Relaxed point defects in MgSnP2 (I-42d)

Each is one defect in a periodic cell, named by the atoms that it adds and removes. Nearby atoms may have rearranged, and its site needn't be the most stable one. Unless it was free, the lattice is the bulk crystal's, which may come from another functional.

One interstitial Sn atom (Mg12P24Sn13, charge +3, atomic moments summing to 0.5 μB), relaxed in r2SCAN+rVV10:
49
Lattice="2.9428 -8.8283 -5.7279 2.9428 8.8283 -5.7279 8.8283 -2.9428 5.7279" pbc="T T T"
Mg 6.091 -2.79 -8.374
P 4.581 1.302 -7.307
P 4.361 -4.529 -7.224
P 7.509 -1.347 -7.048
Mg 3.115 2.744 -6.035
Sn 5.908 -5.937 -5.744
Sn 5.943 -0.006 -5.665
Mg 2.979 8.74 -5.677
Mg 8.79 -2.926 -5.595
Sn 11.675 -0.007 -5.65
P 4.349 4.419 -4.389
P 4.429 -7.369 -4.325
P 13.166 -4.556 -4.35
P 7.306 -4.461 -4.28
P 4.457 -1.506 -4.331
P 7.358 1.528 -4.28
P 10.314 -1.506 -4.185
Sn 5.927 -8.764 -2.881
Mg 2.988 -5.862 -2.927
Mg 8.868 -5.904 -2.886
Sn 5.862 -2.975 -2.857
Mg 2.993 -0.003 -2.924
Sn 5.785 2.908 -2.928
Sn 11.768 -3.03 -2.842
Mg 8.774 -0.022 -2.829
P 7.125 4.571 -1.604
P 1.46 -1.439 -1.509
P 7.407 -7.358 -1.439
P 4.376 -4.403 -1.425
P 10.292 -4.422 -1.416
P 7.321 -1.51 -1.439
P 4.424 1.458 -1.445
P 10.251 1.566 -1.422
P 10.085 -10.493 -1.249
Sn 8.573 3.145 -0.255
Sn 2.922 -2.874 -0.092
Sn 8.805 -2.945 -0.052
Mg 5.896 -5.867 -0.042
Mg 11.757 -5.891 -0.007
Mg 5.909 -0.005 -0.007
P 10.274 -7.385 1.416
P 7.386 -4.407 1.41
P 4.347 -1.442 1.385
P 10.24 -1.418 1.442
P 7.484 1.446 1.418
Sn 10.396 1.438 1.404
Mg 5.829 -2.944 2.728
Sn 8.862 -5.861 2.809
Sn 8.593 -0.278 3.082

One interstitial Sn atom (Mg12P24Sn13, charge +1, atomic moments summing to 0.5 μB), relaxed in r2SCAN+rVV10:
49
Lattice="2.9428 -8.8283 -5.7279 2.9428 8.8283 -5.7279 8.8283 -2.9428 5.7279" pbc="T T T"
Mg 6.027 -2.882 -8.409
P 4.506 1.379 -7.262
P 4.317 -4.581 -7.15
P 7.448 -1.376 -7.098
Sn 5.925 -5.94 -5.748
Mg 2.945 -2.976 -5.721
Mg 8.799 -2.91 -5.656
Sn 5.915 0.012 -5.711
Sn 11.7 -0.066 -5.628
Mg 3.035 8.654 -5.594
P 4.366 4.442 -4.43
P 4.47 -7.382 -4.302
P 7.359 -4.465 -4.298
P 13.143 -4.541 -4.297
P 4.468 -1.498 -4.328
P 7.349 1.516 -4.314
P 10.261 -1.491 -4.166
Sn 5.804 2.974 -2.995
Sn 5.952 -8.807 -2.878
Mg 2.988 -5.878 -2.921
Mg 8.903 -5.917 -2.886
Sn 5.914 -2.967 -2.881
Sn 11.766 -3.004 -2.85
Mg 2.992 0.007 -2.914
Mg 8.769 0.033 -2.819
P 7.121 4.687 -1.739
P 4.438 -4.416 -1.461
P 1.506 -1.475 -1.494
P 4.464 1.498 -1.485
P 7.447 -7.405 -1.438
P 10.316 -4.429 -1.411
P 7.358 -1.515 -1.43
P 10.208 1.611 -1.441
P 10.087 -10.657 -1.096
Sn 8.495 3.247 -0.294
Mg 11.839 -0.122 -0.233
Mg 5.93 -5.899 -0.051
Sn 2.984 -2.921 -0.074
Sn 8.841 -2.96 -0.025
Mg 5.967 0.065 -0.042
P 4.405 -1.381 1.322
P 10.268 -7.387 1.428
P 7.388 -4.418 1.402
P 7.507 1.489 1.406
Sn 10.174 1.451 1.449
P 10.236 -1.456 1.453
Mg 5.884 -2.875 2.694
Sn 8.84 -5.875 2.835
Sn 8.487 -0.371 3.142

P in place of one Mg atom (Mg11P25Sn12, charge +1), loosely relaxed in r2SCAN+rVV10:
48
Lattice="2.9428 -8.8283 -5.7279 2.9428 8.8283 -5.7279 8.8283 -2.9428 5.7279" pbc="T T T"
Mg 5.968 -2.92 -8.654
Sn 8.741 -0.089 -8.656
Mg 5.772 2.911 -8.71
P 4.407 -4.393 -7.244
P 7.323 -1.465 -7.122
P 4.42 1.495 -7.122
Sn 5.809 -5.921 -5.849
Mg 8.812 -2.979 -5.725
Sn 5.858 0 -5.689
Sn 6.051 5.727 -5.707
Mg 2.942 2.938 -5.644
Mg 8.818 2.962 -5.638
P 4.21 -7.565 -4.506
P 7.248 -4.478 -4.369
P 13.429 -4.23 -4.44
P 4.395 -1.495 -4.27
P 10.271 -1.421 -4.328
P 7.337 1.444 -4.254
P 4.508 4.377 -4.262
Mg 8.807 -5.86 -2.929
Sn 5.884 -2.982 -2.882
Sn 11.82 -2.805 -2.936
Mg 2.914 -0.041 -2.801
Mg 8.81 -0.022 -2.812
Sn 5.907 2.904 -2.811
Sn 11.798 3 -2.779
P 7.165 -7.251 -1.572
P 10.348 -4.363 -1.552
P 4.461 -4.551 -1.527
P 7.339 -1.537 -1.412
P 4.416 1.442 -1.411
P 10.343 1.473 -1.414
P 7.387 4.396 -1.415
P 10.263 -10.169 -1.176
P 1.533 -1.532 -1.166
Mg 11.759 -5.858 -0.054
Sn 8.639 -8.629 -0.049
Sn 8.873 -2.962 -0.019
Mg 5.921 0.002 0.036
Sn 8.903 2.964 -0.04
P 10.214 -7.261 1.405
P 7.444 1.516 1.441
P 7.41 -4.371 1.49
P 4.454 -1.502 1.474
P 10.264 -1.499 1.491
Sn 8.788 -0.028 2.91
Mg 5.964 -2.882 2.983
P 8.853 -3 5.543

Mg in place of one P atom (Mg13P23Sn12, charge +1), loosely relaxed in r2SCAN+rVV10:
48
Lattice="2.9428 -8.8283 -5.7279 2.9428 8.8283 -5.7279 8.8283 -2.9428 5.7279" pbc="T T T"
Mg 6.019 -2.961 -8.737
Sn 8.623 0.152 -8.501
P 4.456 -4.344 -7.358
Mg 4.789 3.951 -7.352
P 4.645 1.381 -7.311
P 7.462 -1.624 -7.123
Sn 5.526 -6.024 -5.781
Mg 8.884 2.838 -5.766
Mg 8.857 -3.162 -5.702
Sn 5.989 -0.156 -5.744
Sn 11.823 -0.075 -5.686
P 4.549 4.34 -4.509
P 7.208 -4.61 -4.393
P 13.367 -4.364 -4.396
P 4.423 -1.527 -4.357
P 10.346 -1.577 -4.317
P 7.385 1.387 -4.319
Mg 3.697 -6.478 -3.258
Mg 8.816 -5.94 -2.952
Sn 5.92 -3.014 -2.989
Sn 11.838 -3.005 -2.927
Mg 8.884 -0.069 -2.885
Mg 3.024 -0.02 -2.916
Sn 5.918 2.876 -2.911
P 10.394 -10.239 -1.46
P 4.441 -4.47 -1.494
P 10.317 -4.436 -1.503
P 1.606 -1.558 -1.48
P 7.309 -1.525 -1.491
P 10.501 1.42 -1.51
P 4.338 1.544 -1.471
P 7.452 4.342 -1.52
P 7.473 -7.451 -1.412
Mg 0.118 0.009 -0.177
Mg 11.802 -5.951 -0.09
Sn 8.821 -2.969 -0.11
Mg 5.854 0.06 -0.102
Sn 8.982 2.928 -0.098
Mg 11.729 -0.275 0.047
Sn 3.163 -2.837 0.073
P 7.43 1.509 1.273
P 7.353 -4.393 1.363
P 10.45 -7.492 1.504
P 10.207 -1.58 1.453
P 4.398 -1.269 1.524
Sn 8.865 -5.826 2.72
Sn 8.828 0.087 2.776
Mg 5.911 -2.863 2.864

Mg in place of one P atom (Mg13P23Sn12, charge +3), relaxed in r2SCAN+rVV10:
48
Lattice="2.9428 -8.8283 -5.7279 2.9428 8.8283 -5.7279 8.8283 -2.9428 5.7279" pbc="T T T"
Mg 6.014 -3.051 -8.64
P 4.611 1.437 -7.327
Mg 4.618 4.037 -7.339
P 4.43 -4.484 -7.204
P 7.436 -1.463 -7.249
Sn 5.951 -5.885 -5.809
Mg 8.923 -3.005 -5.828
Sn 5.977 -0.066 -5.766
Sn 11.774 -0.033 -5.741
P 4.527 4.311 -4.456
P 7.351 -4.445 -4.359
P 4.451 -1.491 -4.391
P 13.299 -4.502 -4.269
P 10.351 -1.535 -4.345
P 7.411 1.395 -4.323
Mg 3.452 -6.32 -3.279
Mg 8.916 -5.897 -2.951
Sn 5.89 -2.953 -2.963
Sn 5.814 -8.669 -2.945
Sn 11.818 -2.976 -2.929
Mg 3.005 -0.067 -2.909
Mg 8.904 -0.063 -2.884
Sn 5.966 2.874 -2.92
P 7.431 -7.356 -1.493
P 4.377 -4.459 -1.547
P 10.352 -4.412 -1.485
P 1.579 -1.594 -1.486
P 7.35 -1.527 -1.504
P 4.425 1.446 -1.484
P 10.511 1.407 -1.491
P 7.456 4.297 -1.477
P 10.378 -10.279 -1.388
Mg 11.706 5.64 -0.175
Mg 5.877 -5.949 -0.079
Mg 11.795 -5.917 -0.052
Sn 8.814 -2.988 -0.113
Mg 5.95 0.004 -0.074
Sn 8.961 2.852 -0.05
Sn 3.124 -2.879 0.076
Mg 11.72 -0.305 0.087
P 7.311 -4.39 1.333
P 7.454 1.437 1.357
P 10.39 -7.461 1.452
P 10.213 -1.638 1.465
P 4.451 -1.345 1.477
Sn 8.797 -5.812 2.701
Sn 8.844 -0.039 2.815
Mg 5.922 -2.916 2.907

Mg in place of one P atom (Mg13P23Sn12, charge +5), relaxed in r2SCAN+rVV10:
48
Lattice="2.9428 -8.8283 -5.7279 2.9428 8.8283 -5.7279 8.8283 -2.9428 5.7279" pbc="T T T"
Mg 5.833 -3.161 -8.665
Mg 5.969 -0.08 -8.712
Mg 5.586 3.376 -8.26
Sn 9.224 -0.327 -8.171
P 4.525 1.329 -7.25
P 4.319 -4.475 -7.121
P 7.294 -1.511 -7.121
Sn 6.17 -5.563 -6.015
Mg 2.972 -2.823 -5.764
Mg 2.991 2.92 -5.777
Sn 5.829 5.905 -5.71
Mg 8.909 -3.065 -5.636
Sn 5.926 0.013 -5.509
P 13.193 -4.425 -4.263
P 10.324 -1.421 -4.339
P 7.436 1.493 -4.254
P 4.478 4.347 -4.326
P 7.297 -4.421 -4.19
P 4.399 -1.442 -4.247
Mg 8.877 -5.939 -2.901
Sn 11.602 -2.968 -2.886
Mg 2.924 0.067 -2.857
Sn 5.977 2.964 -2.88
Sn 5.862 -2.849 -2.813
Mg 8.88 -0.002 -2.826
P 10.218 -10.172 -1.569
P 1.498 -1.462 -1.457
P 4.463 1.516 -1.463
P 10.425 1.493 -1.496
P 7.429 4.437 -1.457
P 10.233 -4.407 -1.434
P 4.463 -4.314 -1.352
P 7.366 -1.434 -1.425
P 7.411 -7.315 -1.342
Mg 11.301 5.567 -0.525
Sn 8.867 2.859 -0.133
Mg 5.891 -5.834 0.043
Sn 8.802 -2.913 -0.028
Mg 5.982 0.109 -0.005
Sn 8.921 -8.799 0.056
P 10.337 -1.492 1.344
P 4.316 -1.313 1.322
P 10.336 -7.248 1.368
P 7.374 -4.35 1.423
P 7.475 1.521 1.419
Mg 5.834 -2.872 2.737
Sn 8.892 -0.048 2.746
Sn 8.849 -5.816 2.786

Mg in place of one P atom (Mg13P23Sn12, charge -1), loosely relaxed in r2SCAN+rVV10:
48
Lattice="2.9428 -8.8283 -5.7279 2.9428 8.8283 -5.7279 8.8283 -2.9428 5.7279" pbc="T T T"
Mg 5.995 -2.771 -8.674
Sn 8.503 0.393 -8.369
Mg 6.218 2.687 -8.175
P 4.524 -4.299 -7.35
P 7.402 -1.479 -7
P 4.449 1.369 -6.978
Sn 5.674 -6.019 -5.802
Mg 3.016 -3.174 -5.687
Mg 3.013 3.073 -5.729
Mg 8.834 -3.038 -5.62
Sn 11.868 -0.163 -5.639
Sn 5.872 -0.13 -5.548
Mg 3.255 -7.696 -5.411
P 13.345 -4.183 -4.4
P 7.223 -4.539 -4.29
P 7.395 1.459 -4.261
P 4.54 4.515 -4.291
P 4.353 -1.566 -4.156
P 10.33 -1.53 -4.162
Sn 6.03 3.045 -2.874
Mg 8.762 -5.881 -2.767
Sn 5.935 -2.975 -2.802
Mg 2.99 0.127 -2.804
Mg 8.94 0.103 -2.757
Sn 11.812 -2.987 -2.749
P 10.307 -10.298 -1.6
P 4.522 1.654 -1.485
P 7.397 -1.446 -1.392
P 10.465 1.721 -1.445
P 7.555 4.507 -1.411
Mg 10.591 4.818 -1.378
P 10.323 -4.475 -1.304
P 7.459 -7.388 -1.208
P 4.486 -4.274 -1.209
P 1.408 -1.141 -1.245
Mg 5.833 0.077 -0.042
Sn 8.849 -2.907 0.061
Sn 2.911 -2.691 0.059
Sn 8.865 2.92 0.12
Mg 6.02 -5.825 0.183
P 10.985 -8.228 1.254
P 10.343 -1.38 1.392
P 4.15 -1.058 1.508
P 7.325 1.505 1.465
P 7.421 -4.273 1.627
Mg 5.68 -2.649 2.608
Sn 9.299 -5.916 2.684
Sn 8.894 0.088 2.816

Mg in place of one P atom (Mg13P23Sn12, charge -3), loosely relaxed in r2SCAN+rVV10:
48
Lattice="2.9428 -8.8283 -5.7279 2.9428 8.8283 -5.7279 8.8283 -2.9428 5.7279" pbc="T T T"
Mg 6.137 0.044 -8.72
Mg 5.908 -3.071 -8.543
P 7.404 -1.453 -7.168
P 4.561 1.409 -7.21
P 4.359 -4.403 -7.124
Mg 3.182 -8.548 -5.804
Mg 8.772 -3.072 -5.75
Mg 3.022 2.961 -5.765
Mg 2.939 -2.918 -5.701
Sn 5.921 5.874 -5.675
Sn 5.982 -0.106 -5.596
Sn 5.177 -6.136 -5.214
P 7.194 -4.479 -4.377
P 13.334 -4.355 -4.414
P 10.335 -1.527 -4.369
P 7.481 1.469 -4.359
P 4.488 4.36 -4.279
P 4.394 -1.433 -4.179
Sn 5.943 -8.418 -3.316
Mg 3.136 -5.783 -3.092
Mg 8.769 -5.826 -2.92
Sn 5.941 -2.975 -2.862
Sn 11.771 -2.976 -2.917
Mg 8.895 -0.025 -2.907
Sn 5.887 2.769 -2.797
Mg 2.995 0.153 -2.724
P 10.35 -10.282 -1.524
P 7.439 -7.419 -1.481
P 7.391 4.38 -1.491
P 4.436 -4.412 -1.424
P 10.297 -4.374 -1.436
P 1.52 -1.455 -1.391
P 7.358 -1.427 -1.432
P 10.326 1.492 -1.44
P 4.228 1.724 -1.221
Mg 5.99 -5.916 -0.101
Mg 5.727 0.042 -0.098
Sn 8.889 -8.833 -0.049
Sn 8.847 -2.868 -0.004
Sn 8.791 2.921 -0.001
P 7.407 -4.4 1.394
P 10.314 -1.405 1.425
P 7.282 1.458 1.37
P 10.255 -7.325 1.47
P 4.42 -1.488 1.45
Mg 5.903 -2.949 2.834
Sn 8.818 0.118 2.837
Sn 8.853 -5.832 2.89

Mg in place of one P atom (Mg13P23Sn12, charge +2, atomic moments summing to 0.5 μB), loosely relaxed in r2SCAN+rVV10:
48
Lattice="2.9428 -8.8283 -5.7279 2.9428 8.8283 -5.7279 8.8283 -2.9428 5.7279" pbc="T T T"
Mg 6.019 -3.021 -8.687
Sn 8.7 0.127 -8.574
Mg 4.695 3.996 -7.36
P 4.443 -4.4 -7.284
P 4.652 1.409 -7.337
P 7.443 -1.557 -7.173
Mg 8.913 -3.083 -5.764
Mg 8.842 2.861 -5.785
Sn 5.704 -5.949 -5.725
Sn 5.984 -0.108 -5.749
Sn 11.801 -0.05 -5.723
Mg 2.911 2.635 -5.665
P 4.537 4.315 -4.48
P 7.291 -4.494 -4.382
P 4.434 -1.496 -4.365
P 13.323 -4.456 -4.328
P 10.358 -1.548 -4.334
P 7.391 1.396 -4.311
Mg 3.595 -6.374 -3.299
Mg 8.864 -5.9 -2.959
Sn 5.914 -2.968 -2.971
Sn 11.835 -2.984 -2.932
Mg 8.897 -0.064 -2.886
Mg 3.019 -0.03 -2.894
Sn 5.927 2.869 -2.894
P 7.45 -7.393 -1.456
P 4.411 -4.466 -1.532
P 10.336 -4.41 -1.497
P 1.594 -1.588 -1.492
P 7.33 -1.509 -1.49
P 10.519 1.404 -1.505
P 7.466 4.311 -1.501
P 10.384 -10.256 -1.433
P 4.359 1.513 -1.441
Mg 11.801 -5.919 -0.077
Sn 8.82 -2.967 -0.111
Mg 5.891 0.036 -0.084
Sn 8.968 2.87 -0.074
Sn 3.139 -2.873 0.072
P 7.338 -4.393 1.341
P 7.437 1.468 1.321
P 10.426 -7.477 1.463
P 10.214 -1.606 1.464
P 4.422 -1.322 1.497
Sn 8.835 -5.826 2.697
Sn 8.845 0.032 2.8
Mg 5.919 -2.896 2.877
Mg 8.794 -3.123 5.512

Mg in place of one P atom (Mg13P23Sn12, charge +4, atomic moments summing to 0.4 μB), relaxed in r2SCAN+rVV10:
48
Lattice="2.9428 -8.8283 -5.7279 2.9428 8.8283 -5.7279 8.8283 -2.9428 5.7279" pbc="T T T"
Mg 6.035 0.009 -8.74
Mg 5.883 -3.102 -8.602
Sn 8.965 -0.036 -8.471
Mg 5.633 3.329 -8.314
P 4.513 1.343 -7.228
P 4.332 -4.467 -7.128
P 7.326 -1.498 -7.117
Sn 6.146 -5.6 -5.985
Mg 3.002 2.936 -5.762
Mg 8.887 -3.014 -5.693
Mg 2.958 -2.858 -5.736
Sn 5.932 -0.024 -5.546
P 10.306 -1.438 -4.326
P 7.408 1.492 -4.267
P 4.479 4.38 -4.317
P 7.318 -4.417 -4.212
P 13.213 -4.421 -4.242
P 4.406 -1.459 -4.244
Mg 8.876 -5.924 -2.874
Sn 11.624 -2.957 -2.877
Mg 2.926 0.054 -2.865
Sn 5.959 2.964 -2.879
Sn 5.875 -2.872 -2.816
Mg 8.865 0.008 -2.837
P 10.253 -10.197 -1.527
P 1.522 -1.498 -1.467
P 4.453 1.501 -1.458
P 10.405 1.486 -1.479
P 7.388 -7.323 -1.386
P 10.256 -4.401 -1.419
P 4.474 -4.342 -1.36
P 7.376 -1.448 -1.428
P 7.417 4.409 -1.433
Mg 11.383 5.571 -0.475
Sn 8.869 2.865 -0.094
Sn 8.849 -8.823 0.003
Mg 5.923 -5.849 0.043
Sn 2.944 -2.911 0.03
Sn 8.804 -2.922 -0.011
Mg 5.952 0.063 -0.002
P 10.296 -7.303 1.352
P 10.334 -1.482 1.355
P 4.382 -1.373 1.381
P 7.45 1.507 1.424
P 7.374 -4.352 1.453
Sn 8.85 -5.846 2.795
Mg 5.837 -2.888 2.813
Sn 8.879 -0.043 2.762

Mg in place of one P atom (Mg13P23Sn12, charge -2, atomic moments summing to 0.4 μB), relaxed in r2SCAN+rVV10:
48
Lattice="2.9428 -8.8283 -5.7279 2.9428 8.8283 -5.7279 8.8283 -2.9428 5.7279" pbc="T T T"
Mg 6.095 0.038 -8.68
Mg 5.908 -3.024 -8.585
P 4.402 -4.392 -7.173
P 7.396 -1.431 -7.152
P 4.525 1.417 -7.183
Mg 2.996 2.954 -5.764
Mg 3.127 -8.505 -5.745
Mg 8.793 -3.013 -5.734
Mg 2.949 -2.933 -5.741
Sn 5.936 -0.088 -5.582
Sn 5.439 -6.106 -5.418
P 7.244 -4.452 -4.365
P 13.306 -4.325 -4.413
P 10.336 -1.487 -4.344
P 7.393 1.487 -4.287
P 4.471 4.391 -4.314
P 4.386 -1.477 -4.199
Sn 5.936 -8.46 -3.25
Mg 3.133 -5.888 -3.164
Mg 8.758 -5.852 -2.889
Sn 5.925 -2.989 -2.861
Sn 11.746 -2.962 -2.898
Mg 8.875 -0.006 -2.884
Mg 2.963 0.097 -2.784
Sn 5.864 2.887 -2.806
P 10.34 -10.259 -1.507
P 4.423 -4.468 -1.479
P 7.388 4.398 -1.454
P 7.409 -7.413 -1.43
P 10.288 -4.387 -1.438
P 7.358 -1.459 -1.443
P 1.5 -1.418 -1.351
P 10.328 1.502 -1.441
P 4.31 1.62 -1.316
Mg 5.783 -0.004 -0.059
Sn 8.893 -8.81 -0.021
Mg 5.945 -5.918 -0.048
Sn 2.997 -2.958 0
Sn 8.837 -2.895 -0.004
Sn 8.8 2.915 0.008
P 7.407 -4.412 1.409
P 4.422 -1.515 1.443
P 10.297 -1.418 1.415
P 7.29 1.462 1.39
P 10.295 -7.321 1.472
Mg 5.914 -2.951 2.848
Sn 8.824 0.102 2.835
Sn 8.874 -5.822 2.906

Sn in place of one Mg atom (Mg31P64Sn33, charge +2), relaxed in r2SCAN+rVV10:
128
Lattice="0 -11.7711 -11.4558 -11.7711 0 -11.4558 11.7711 0 -11.4558" pbc="T T T"
P -1.462 -10.307 -30.04
Mg 2.938 -8.825 -28.618
P -4.426 -10.31 -27.204
P 1.455 -10.3 -27.195
P -1.444 -7.349 -27.197
Sn -0.001 -8.83 -25.768
Sn 5.871 -8.838 -25.777
Mg -2.956 -5.9 -25.773
Mg 2.93 -5.891 -25.771
P -7.335 -10.291 -24.351
P -1.467 -10.282 -24.342
P 4.414 -10.28 -24.338
P -4.424 -7.376 -24.33
P 1.474 -7.382 -24.344
P -1.454 -4.409 -24.345
Mg -5.86 -11.765 -22.904
Sn -2.94 -8.833 -22.918
Sn 2.939 -8.832 -22.908
Mg -5.885 -5.888 -22.885
Mg 0.01 -5.911 -22.907
Sn 8.805 -8.802 -22.846
Sn 2.965 -2.971 -22.844
P -10.29 -10.293 -21.459
P -4.391 -10.293 -21.478
P 1.491 -10.301 -21.48
P 7.358 -10.308 -21.476
P -7.4 -7.391 -21.471
P -1.49 -7.363 -21.486
P 4.396 -7.353 -21.49
P -4.367 -4.386 -21.471
P 1.486 -4.431 -21.468
P -1.483 -1.478 -21.459
Mg 0.001 -8.832 -20.054
Sn -2.932 -5.899 -20.053
Sn 8.813 -11.709 -20.003
Mg -5.883 -8.843 -20.043
Mg 5.869 -8.814 -20.036
Mg 11.728 -8.788 -20.003
Sn 2.955 -5.902 -20.031
Sn 8.813 -5.872 -20.032
Mg 0.039 -2.982 -20.001
Mg 5.899 -2.958 -20.034
Sn 2.955 -0.063 -20.002
P -7.38 -10.318 -18.616
P -1.477 -10.317 -18.627
P 4.416 -10.33 -18.624
P -10.285 -7.337 -18.612
P -4.418 -7.337 -18.625
P 1.469 -7.347 -18.616
P 7.358 -7.341 -18.612
P -7.35 -4.439 -18.627
P -1.486 -4.438 -18.609
P 4.412 -4.433 -18.61
P -4.392 -1.456 -18.62
P 1.459 -1.465 -18.582
Sn 5.888 -11.765 -17.186
Mg -2.947 -8.832 -17.199
Mg 2.959 -8.827 -17.196
Mg 8.822 -8.811 -17.159
Sn -5.885 -5.888 -17.187
Sn 0.007 -5.889 -17.185
Sn 5.886 -5.887 -17.182
Sn 11.764 -5.886 -17.187
Mg 2.947 -2.961 -17.156
Mg -2.94 -2.948 -17.163
Mg 8.813 -2.947 -17.196
Sn 5.884 -0.009 -17.184
Sn -0.002 -0.001 -17.145
P -4.438 -10.289 -15.759
P 1.464 -10.322 -15.778
P 4.43 -7.357 -15.752
P -10.313 -4.401 -15.752
P 7.342 -4.419 -15.752
P -7.332 -1.486 -15.76
P -1.457 -7.374 -15.749
P -7.338 -7.349 -15.745
P -4.435 -4.425 -15.746
P 1.444 -4.425 -15.74
P -1.458 -1.474 -15.738
P 4.428 -1.465 -15.746
Mg 2.986 -11.737 -14.356
Sn 0.058 -8.817 -14.368
Sn 11.715 -2.959 -14.368
Mg 8.788 -0.039 -14.356
Sn 5.9 -8.818 -14.335
Mg -2.932 -5.883 -14.316
Mg 2.956 -5.877 -14.317
Sn 5.873 -2.959 -14.334
Sn -5.871 -2.937 -14.32
Sn 0 -2.944 -14.313
Mg -2.941 -0.001 -14.303
Mg 2.939 -0.002 -14.304
P -1.482 -10.282 -12.903
P -4.393 -7.4 -12.899
P 1.456 -7.368 -12.888
P -7.38 -4.372 -12.899
P -1.475 -4.393 -12.889
P 4.425 -4.401 -12.874
P -10.287 -1.492 -12.904
P -4.415 -1.494 -12.88
P 1.467 -1.493 -12.886
P 7.338 -1.486 -12.896
Sn 2.967 -8.816 -11.521
Mg -5.887 -5.885 -11.467
Mg -0.009 -5.864 -11.454
Sn 8.808 -2.962 -11.522
Sn -2.938 -2.943 -11.453
Sn 2.941 -2.943 -11.464
Mg 0 -0.001 -11.452
Mg 5.861 -0.01 -11.454
P -1.488 -7.34 -10.015
P -4.398 -4.418 -10.034
P 1.491 -4.413 -10.03
P -7.361 -1.465 -10.018
P -1.49 -1.474 -10.026
P 4.392 -1.482 -10.026
Sn 2.935 -5.878 -8.599
Mg 0 -2.943 -8.6
Mg 5.884 -2.933 -8.591
Sn -2.941 -0.002 -8.603
Sn 2.944 -0.003 -8.605
P -1.469 -4.427 -7.161
P 1.479 -1.459 -7.174
P -4.416 -1.444 -7.167
Sn 0.002 -0.002 -5.771
Mg 2.95 -2.944 -5.746
P -1.461 -1.454 -4.321
Sn 0.001 -0.002 -0.004

Mg in place of one Sn atom (Mg33P64Sn31, charge -2), relaxed in r2SCAN+rVV10:
128
Lattice="0 -11.7711 -11.4558 -11.7711 0 -11.4558 11.7711 0 -11.4558" pbc="T T T"
Mg -0.055 -8.874 -31.471
P -1.478 -10.327 -30.054
Mg -2.898 -8.854 -28.66
Sn 5.863 -11.77 -28.641
Mg 2.925 -8.873 -28.609
Sn -0.002 -5.913 -28.64
P -4.414 -10.311 -27.2
P 1.451 -10.299 -27.228
P -1.439 -7.361 -27.185
Mg 2.899 -11.717 -25.796
Sn 0.079 -8.859 -25.809
Sn -5.877 -8.839 -25.792
Sn 5.876 -8.835 -25.777
Mg -2.939 -5.897 -25.773
Mg 2.939 -5.898 -25.77
Sn 0.007 -2.95 -25.769
P -1.458 -10.276 -24.37
P -7.351 -10.276 -24.347
P 4.417 -10.284 -24.332
P -4.42 -7.385 -24.341
P 1.462 -7.355 -24.317
P -1.481 -4.39 -24.34
Mg -5.88 -11.767 -22.914
Sn -8.837 -8.851 -22.898
Sn -2.919 -8.843 -22.934
Sn 2.945 -8.814 -22.918
Sn 8.813 -8.829 -22.908
Mg -5.886 -5.888 -22.91
Mg -0.006 -5.88 -22.904
Mg 5.885 -5.888 -22.906
Mg -0.002 0 -22.877
P -10.271 -10.306 -21.457
P -4.389 -10.291 -21.485
P 1.489 -10.299 -21.488
P 7.351 -10.305 -21.505
P -7.38 -7.357 -21.484
P -1.496 -7.359 -21.481
P 4.399 -7.358 -21.466
P -4.393 -4.417 -21.484
P 1.487 -4.412 -21.491
P -1.506 -1.464 -21.458
Sn 2.948 -11.767 -20.058
Mg 0.002 -8.826 -20.051
Sn 2.938 -5.874 -20.05
Sn 8.851 -11.697 -20.019
Mg -5.894 -8.836 -20.045
Mg 5.896 -8.833 -20.041
Sn -8.837 -5.897 -20.038
Sn -2.934 -5.88 -20.042
Sn 8.831 -5.902 -20.047
Mg -5.879 -2.94 -20.044
Mg 0.052 -2.899 -20.022
Mg 5.871 -2.941 -20.043
Sn 2.914 -0.075 -20.02
P -7.361 -10.335 -18.637
P -1.476 -10.325 -18.622
P 4.411 -10.321 -18.608
P -10.299 -7.36 -18.622
P -4.419 -7.336 -18.621
P 1.47 -7.335 -18.617
P 7.366 -7.346 -18.601
P -7.354 -4.44 -18.618
P -1.473 -4.416 -18.626
P 4.4 -4.427 -18.602
P -4.413 -1.442 -18.638
P 1.469 -1.444 -18.603
Mg -2.949 -8.829 -17.185
Mg 2.942 -8.821 -17.178
Sn -5.885 -5.888 -17.174
Sn 0.001 -5.865 -17.19
Sn 5.883 -5.886 -17.202
Mg 8.826 -2.953 -17.177
Mg -8.823 -2.947 -17.181
Mg -2.925 -2.902 -17.158
Mg 2.889 -2.917 -17.21
Sn -5.864 -0.006 -17.185
Mg -0.005 -0.002 -17.18
P -4.435 -10.305 -15.755
P -7.341 -7.361 -15.762
P -1.453 -7.354 -15.76
P -10.32 -4.421 -15.756
P -4.429 -4.413 -15.764
P -7.335 -1.469 -15.752
P -1.453 -1.481 -15.77
P 1.449 -10.302 -15.747
P 4.436 -7.349 -15.749
P 1.437 -4.416 -15.734
P 7.332 -4.427 -15.749
P 4.41 -1.466 -15.747
Sn -0.079 -2.921 -14.353
Sn -0.009 -8.824 -14.314
Mg -2.94 -5.877 -14.316
Mg 2.935 -5.878 -14.319
Sn -5.875 -2.942 -14.321
Sn 5.874 -2.937 -14.338
Mg -2.902 -0.062 -14.34
Mg -8.825 -0.004 -14.31
Mg 8.821 0.001 -14.311
P -1.472 -10.284 -12.88
P -4.42 -7.374 -12.899
P 1.477 -7.383 -12.884
P -7.352 -4.4 -12.898
P -1.463 -4.424 -12.861
P 4.419 -4.394 -12.887
P -10.303 -1.489 -12.879
P -4.418 -1.494 -12.873
P 1.457 -1.505 -12.913
P 7.347 -1.498 -12.892
Sn -2.944 -2.964 -11.46
Sn -8.814 -2.944 -11.453
Sn 2.919 -2.937 -11.478
Mg -0.001 -0.004 -11.482
Mg 5.878 -0.008 -11.458
Mg 0.005 -5.896 -11.444
Sn 8.834 -2.921 -11.442
P -1.489 -7.363 -10.032
P -4.401 -4.418 -10.008
P 1.496 -4.418 -10.021
P -7.354 -1.467 -10.049
P -1.488 -1.48 -10.031
P 4.388 -1.487 -10.03
Mg -0.003 -2.953 -8.591
Sn -2.948 -0.012 -8.603
P -1.472 -4.443 -7.156
P -4.414 -1.455 -7.153
P 1.475 -1.453 -7.164
Sn -0.001 -0.002 -5.73
P -1.451 -1.473 -4.291
